Relaxed structures: P42/mnm V8N(100) on P63/mmc NiAs(10-10)

2 cells of V8N(100) on 3 of NiAs(10-10), with [001] along [1-21-3]; the film is strained by +4.4% and +0.8% in the plane and −2.7% along its normal. The learned potential PET-MAD placed the film on the substrate, for up to three pairs of terminations. DFT then relaxed up to 6 Å on each side of the interface, with the rest of the substrate held and the rest of the film rigid, and the same atoms of each slab alone.

The interface (24 As, 6 N, 24 Ni and 48 V atoms), relaxed in r2SCAN+rVV10:
102
Lattice="3.5935 4.9992 0 -7.1869 4.9992 0 0 0 38.4" pbc="T T F"
As -0.001 1.246 7.397
As -3.594 6.245 7.397
As -0.001 6.245 7.397
Ni -1.796 2.457 8.449
Ni -5.39 7.456 8.449
Ni -1.796 7.456 8.449
Ni -5.393 5.035 8.452
Ni -1.8 5.035 8.452
Ni 1.794 5.035 8.452
As -3.595 3.748 9.246
As -0.002 3.747 9.246
As -3.595 8.747 9.246
As -1.797 1.249 10.44
As -5.39 6.249 10.44
As -1.797 6.249 10.44
Ni -3.592 2.506 11.407
Ni 0.001 2.506 11.407
Ni -3.595 4.992 11.407
Ni -0.001 4.992 11.407
Ni -3.592 7.505 11.407
Ni -3.595 9.992 11.407
As -5.39 3.749 12.435
As -1.797 3.749 12.435
As 1.797 3.749 12.435
As 0 1.25 13.472
As -3.594 6.249 13.472
As 0 6.249 13.472
Ni -5.356 7.515 14.405
Ni -1.794 2.502 14.483
Ni -5.399 4.991 14.538
Ni -1.831 7.496 14.471
Ni -1.777 5.003 14.567
Ni 1.783 5.013 14.566
As -3.605 3.673 15.514
As 0.011 3.751 15.477
As -3.609 8.724 15.534
As -5.371 6.347 16.476
As -1.759 6.288 16.614
As 1.72 6.146 16.661
Ni -0.067 2.445 17.37
Ni -3.595 5.082 17.432
Ni -3.521 7.582 17.563
Ni -0.096 7.543 17.687
As -1.708 3.707 18.413
As -5.526 4.089 18.381
Ni 0.33 5.182 18.362
Ni 2.99 5.228 18.47
As 1.684 3.2 18.683
V -1.709 6.838 19.807
V -3.523 4.309 19.953
V -2.705 1.978 20.209
V -0.04 1.997 20.309
V -0.883 4.538 20.52
V -4.444 6.935 20.485
V -6.331 4.558 20.598
V 1.758 4.683 20.584
N -2.727 7.63 21.248
N -4.539 5.129 21.33
V -4.654 3.301 22.27
V -1.893 3.296 22.319
V -2.842 5.821 22.268
V -0.078 5.837 22.339
V 0.776 3.337 22.434
V -1.008 0.883 22.458
V -5.647 5.926 22.701
V -3.858 8.42 22.668
V -2.974 2.206 24.224
V -1.191 4.702 24.238
V -3.72 4.58 24.522
V -1.924 7.086 24.504
V -0.155 2.105 24.611
V -6.353 4.535 24.618
V 1.644 4.593 24.633
V -4.554 7.034 24.61
N -1.863 1.42 25.563
N -0.066 3.92 25.563
V -1.757 3.228 26.511
V -4.54 3.281 26.522
V 0.04 5.728 26.511
V -2.744 5.78 26.522
V -5.381 5.739 26.654
V -3.584 8.239 26.654
V -0.72 0.623 26.871
V 1.077 3.122 26.871
V -3.488 4.414 28.47
V -1.691 6.914 28.47
V -2.687 1.982 28.668
V -0.891 4.482 28.668
V -0.02 2.008 28.767
V 1.777 4.508 28.767
V -6.27 4.489 28.91
V -4.474 6.988 28.91
N -4.574 5.173 29.976
N -2.777 7.673 29.976
V -4.484 3.22 30.474
V -2.687 5.72 30.474
V -1.821 3.242 30.618
V -0.024 5.742 30.618
V -1.055 0.843 30.704
V 0.741 3.343 30.704
V -5.843 6.06 31.069
V -4.046 8.56 31.069

The strained slab of P42/mnm V8N(100) alone (6 N and 48 V atoms), relaxed in r2SCAN+rVV10:
54
Lattice="3.5935 4.9992 0 -7.1869 4.9992 0 0 0 25.6" pbc="T T F"
V -3.375 4.358 7.222
V -1.578 6.858 7.222
V -2.744 2.063 7.692
V -0.087 2.106 7.707
V -0.947 4.562 7.692
V 1.71 4.605 7.707
V -6.408 4.623 7.848
V -4.611 7.122 7.848
N -4.528 5.181 8.459
N -2.731 7.68 8.459
V -4.645 3.382 9.498
V -2.848 5.881 9.498
V -1.906 3.352 9.591
V -0.109 5.852 9.591
V -1.034 0.876 9.661
V 0.762 3.375 9.661
V -5.635 5.952 9.898
V -3.838 8.451 9.898
V -2.986 2.232 11.478
V -1.189 4.731 11.478
V -3.725 4.621 11.749
V -1.928 7.12 11.749
V -0.157 2.123 11.862
V -6.354 4.566 11.854
V 1.64 4.622 11.862
V -4.557 7.066 11.854
N -1.866 1.443 12.802
N -0.069 3.943 12.802
V -1.759 3.252 13.75
V 0.037 5.751 13.75
V -4.543 3.304 13.76
V -2.747 5.803 13.76
V -5.384 5.762 13.893
V -3.587 8.261 13.893
V -0.723 0.646 14.109
V 1.074 3.145 14.109
V -3.491 4.437 15.709
V -1.694 6.937 15.709
V -2.69 2.005 15.907
V -0.894 4.505 15.907
V -0.022 2.031 16.006
V 1.774 4.531 16.006
V -6.273 4.512 16.148
V -4.476 7.011 16.148
N -4.577 5.196 17.214
N -2.78 7.696 17.214
V -4.487 3.243 17.713
V -2.69 5.742 17.713
V -1.058 0.866 17.943
V -1.823 3.265 17.857
V 0.739 3.366 17.943
V -0.027 5.765 17.857
V -5.846 6.083 18.307
V -4.049 8.583 18.307

The interface (24 As, 6 N, 24 Ni and 48 V atoms), relaxed in r2SCAN+rVV10:
102
Lattice="3.5935 4.9992 0 -7.1869 4.9992 0 0 0 38.4" pbc="T T F"
As -0.001 1.246 7.24
As -3.594 6.245 7.24
As -0.001 6.245 7.24
Ni -1.796 2.457 8.292
Ni -5.393 5.035 8.295
Ni -1.8 5.035 8.295
Ni 1.794 5.035 8.295
Ni -5.39 7.456 8.292
Ni -1.796 7.456 8.292
As -3.595 3.748 9.089
As -0.002 3.747 9.089
As -3.595 8.747 9.089
As -1.797 1.249 10.283
As -5.39 6.249 10.283
As -1.797 6.249 10.283
Ni -3.592 2.506 11.25
Ni 0.001 2.506 11.25
Ni -3.595 4.992 11.25
Ni -0.001 4.992 11.25
Ni -3.592 7.505 11.25
Ni -3.595 9.992 11.25
As -5.39 3.749 12.278
As -1.797 3.749 12.278
As 1.797 3.749 12.278
As 0 1.25 13.315
As -3.594 6.249 13.315
As 0 6.249 13.315
Ni -1.821 4.995 14.343
Ni 1.842 4.961 14.268
Ni -1.831 7.518 14.319
Ni -1.799 2.465 14.42
Ni -5.425 5.016 14.406
Ni -5.339 7.488 14.372
As 0.032 3.797 15.235
As -3.643 3.778 15.337
As -3.583 8.741 15.522
As 1.823 5.987 16.391
As -1.872 6.298 16.4
As -5.369 6.319 16.514
Ni -0.118 2.42 17.065
Ni 0.009 4.955 17.288
Ni -0.002 7.435 17.253
Ni -3.68 5.014 17.466
Ni -7.139 5.028 17.644
Ni -3.5 7.48 17.633
As -1.798 3.736 17.896
As -5.43 3.817 18.734
V -1.362 6.114 19.124
V 1.564 6.25 19.105
As 2.315 3.702 19.2
V -0.117 3.325 19.508
V -3.183 3.431 19.709
V -4.57 5.264 20.644
V -2.827 7.458 20.676
V -7.138 5.007 20.913
V 0.898 4.851 21.172
V -5.409 7.39 21.247
V -0.936 2.272 21.306
V -1.767 4.879 21.35
V -0.05 7.123 21.47
N -3.593 4.204 21.926
N -1.881 6.763 22.176
V -1.662 8.6 23.034
V -6.239 6.066 23.098
V -3.51 6.057 23.062
V -4.393 8.613 23.088
V 0.116 3.561 23.247
V 1.899 6.043 23.191
V -2.511 3.496 23.471
V -0.703 5.948 23.53
V -5.147 7.206 25.013
V -3.35 9.705 25.013
V -4.414 4.829 25.305
V -2.617 7.329 25.305
V -0.772 2.296 25.409
V 1.025 4.796 25.409
V -1.761 4.852 25.399
V 0.036 7.352 25.399
N 0.916 2.988 26.356
N 2.713 5.488 26.356
V 0.818 1.172 27.276
V 2.615 3.672 27.276
V -3.575 6.11 27.293
V -1.779 8.609 27.293
V -2.723 3.648 27.427
V -0.926 6.148 27.427
V -0.19 3.765 27.721
V 1.607 6.265 27.721
V -4.635 4.976 29.212
V -2.838 7.475 29.212
V -5.427 7.406 29.419
V -3.63 9.906 29.419
V -0.896 2.379 29.629
V 0.901 4.878 29.629
V -1.922 4.95 29.6
V -0.126 7.45 29.6
N -3.493 4.173 30.682
N -1.696 6.673 30.682
V -6.262 6.125 31.228
V -3.583 6.127 31.183
V -4.465 8.624 31.228
V -1.786 8.626 31.183

The strained slab of P42/mnm V8N(100) alone (6 N and 48 V atoms), relaxed in r2SCAN+rVV10:
54
Lattice="3.5935 4.9992 0 -7.1869 4.9992 0 0 0 25.6" pbc="T T F"
V -2.362 3.714 6.781
V -0.567 6.213 6.78
V -0.227 3.614 6.896
V 1.567 6.114 6.895
V -4.64 4.943 8.283
V -2.841 7.444 8.282
V -5.361 7.316 8.632
V -3.567 9.815 8.633
V -0.891 2.258 8.756
V -1.751 4.833 8.822
V 0.906 4.758 8.758
V 0.045 7.332 8.823
N -3.574 4.234 9.662
N -1.778 6.734 9.662
V -6.209 6.048 10.615
V -3.491 6.038 10.581
V -4.412 8.548 10.615
V -1.695 8.538 10.581
V 0.11 3.508 10.766
V 1.906 6.008 10.765
V -2.467 3.429 11.019
V -0.671 5.929 11.02
V -5.127 7.168 12.552
V -3.33 9.667 12.552
V -4.394 4.791 12.844
V -2.598 7.29 12.844
V -0.752 2.258 12.948
V -1.741 4.814 12.938
V 1.045 4.758 12.948
V 0.056 7.314 12.938
N 0.936 2.95 13.895
N 2.733 5.45 13.895
V -6.349 6.133 14.815
V -3.556 6.072 14.832
V -4.552 8.633 14.815
V -1.759 8.571 14.832
V -2.703 3.61 14.966
V -0.906 6.109 14.966
V -0.17 3.727 15.26
V 1.627 6.227 15.26
V -4.615 4.938 16.751
V -2.819 7.437 16.751
V -5.407 7.368 16.958
V -3.61 9.867 16.958
V -1.903 4.912 17.139
V -0.106 7.411 17.139
V -0.877 2.34 17.168
V 0.92 4.84 17.168
N -3.473 4.135 18.221
N -1.676 6.635 18.221
V -3.563 6.088 18.721
V -1.766 8.588 18.721
V -6.242 6.087 18.767
V -4.445 8.586 18.767

The interface (24 As, 6 N, 24 Ni and 48 V atoms), relaxed in r2SCAN+rVV10:
102
Lattice="3.5935 4.9992 0 -7.1869 4.9992 0 0 0 38.4" pbc="T T F"
As -0.001 1.246 7
As -3.594 6.245 7
As -0.001 6.245 7
Ni -1.796 2.457 8.052
Ni -5.393 5.035 8.055
Ni -1.8 5.035 8.055
Ni 1.794 5.035 8.055
Ni -5.39 7.456 8.052
Ni -1.796 7.456 8.052
As -3.595 3.748 8.849
As -0.002 3.747 8.849
As -3.595 8.747 8.849
As -1.797 1.249 10.043
As -5.39 6.249 10.043
As -1.797 6.249 10.043
Ni -3.592 2.506 11.01
Ni 0.001 2.506 11.01
Ni -3.595 4.992 11.011
Ni -0.001 4.992 11.011
Ni -3.592 7.505 11.01
Ni -3.595 9.992 11.011
As -5.39 3.749 12.038
As -1.797 3.749 12.038
As 1.797 3.749 12.038
As 0 1.25 13.075
As -3.594 6.249 13.075
As 0 6.249 13.075
Ni 1.8 2.514 14.044
Ni -1.721 4.972 14.048
Ni 1.737 4.978 14.096
Ni -1.796 7.508 14.082
Ni -1.805 2.454 14.207
Ni -5.407 5.031 14.179
As -3.545 3.854 15.057
As -3.621 8.711 15.065
As 0.022 3.639 15.254
As -1.756 6.192 16.1
As -5.339 6.46 16.208
As 1.733 6.057 16.313
Ni -7.047 5.093 16.919
Ni -0.006 7.464 16.918
Ni -3.522 7.494 17.133
Ni -0.222 4.897 17.245
Ni -3.35 5.009 17.221
Ni 0.248 2.499 17.573
As -5.332 3.799 17.699
As -1.819 3.321 18.141
V -5.048 6.299 19.011
As 1.341 3.837 19.204
V -2.195 6.446 19.322
V -3.388 9.09 19.372
V -3.87 3.848 19.517
N -0.477 7.017 20.218
N -2.216 4.646 20.297
V 0.247 2.603 21.082
V 2.115 5.174 21.194
V -6.041 5.25 21.249
V -0.692 5.348 21.2
V -4.303 7.725 21.183
V -2.495 2.812 21.258
V -3.485 5.416 21.542
V -1.72 7.882 21.512
V 1.003 4.056 23.045
V -0.792 1.584 23.062
V -1.532 3.989 23.386
V -5.181 6.492 23.426
V -2.382 6.458 23.44
V 0.264 6.477 23.384
V -4.183 3.949 23.451
V -3.389 8.996 23.454
N 0.326 0.792 24.393
N 2.12 3.293 24.39
V 0.423 2.604 25.344
V 2.22 5.104 25.344
V -2.361 2.657 25.354
V -0.564 5.157 25.354
V -3.219 5.135 25.45
V -1.423 7.635 25.45
V -5.748 5.019 25.742
V -3.951 7.518 25.742
V -1.278 3.775 27.261
V 0.519 6.274 27.261
V -0.496 1.354 27.503
V 1.301 3.854 27.503
V -4.089 3.872 27.681
V -5.011 6.382 27.682
V -2.292 6.372 27.681
V -3.214 8.881 27.682
N -2.417 4.572 28.606
N -0.62 7.072 28.606
V -2.385 2.663 29.499
V 0.314 2.657 29.495
V -0.589 5.163 29.499
V 2.11 5.157 29.495
V -5.944 5.156 29.654
V -4.147 7.656 29.654
V -3.418 5.283 30.033
V -1.621 7.783 30.033
V -0.676 1.461 31.348
V 1.12 3.96 31.348
V -1.347 3.798 31.447
V 0.45 6.297 31.447

The strained slab of P42/mnm V8N(100) alone (6 N and 48 V atoms), relaxed in r2SCAN+rVV10:
54
Lattice="3.5935 4.9992 0 -7.1869 4.9992 0 0 0 25.6" pbc="T T F"
V -4.179 3.942 6.869
V -5.019 6.43 6.86
V -2.383 6.442 6.869
V -3.223 8.929 6.86
N -2.26 4.476 7.394
N -0.464 6.975 7.394
V 0.313 2.688 8.438
V 2.11 5.187 8.438
V -2.5 2.762 8.46
V -0.704 5.262 8.459
V -6.004 5.216 8.666
V -4.207 7.715 8.666
V -3.429 5.289 8.846
V -1.633 7.788 8.846
V -0.752 1.562 10.329
V 1.045 4.061 10.329
V -1.495 3.95 10.642
V 0.301 6.45 10.642
V -4.144 3.907 10.792
V -2.347 6.406 10.791
V -5.126 6.466 10.816
V -3.33 8.965 10.816
N 0.342 0.793 11.707
N 2.139 3.292 11.707
V 0.448 2.599 12.657
V -2.336 2.652 12.668
V 2.245 5.099 12.657
V -0.539 5.151 12.668
V -3.194 5.13 12.764
V -1.398 7.629 12.764
V -5.722 5.014 13.056
V -3.926 7.513 13.056
V -1.253 3.769 14.575
V 0.544 6.269 14.575
V -0.471 1.349 14.817
V 1.326 3.849 14.817
V -4.064 3.867 14.995
V -4.986 6.376 14.995
V -2.267 6.366 14.995
V -3.189 8.876 14.995
N -2.392 4.567 15.919
N -0.595 7.067 15.919
V -2.36 2.658 16.812
V 0.339 2.652 16.809
V -0.563 5.157 16.812
V 2.136 5.152 16.809
V -5.919 5.151 16.968
V -4.122 7.651 16.968
V -3.393 5.278 17.346
V -1.596 7.778 17.346
V -0.651 1.456 18.661
V 1.145 3.955 18.661
V -1.322 3.792 18.76
V 0.475 6.292 18.76
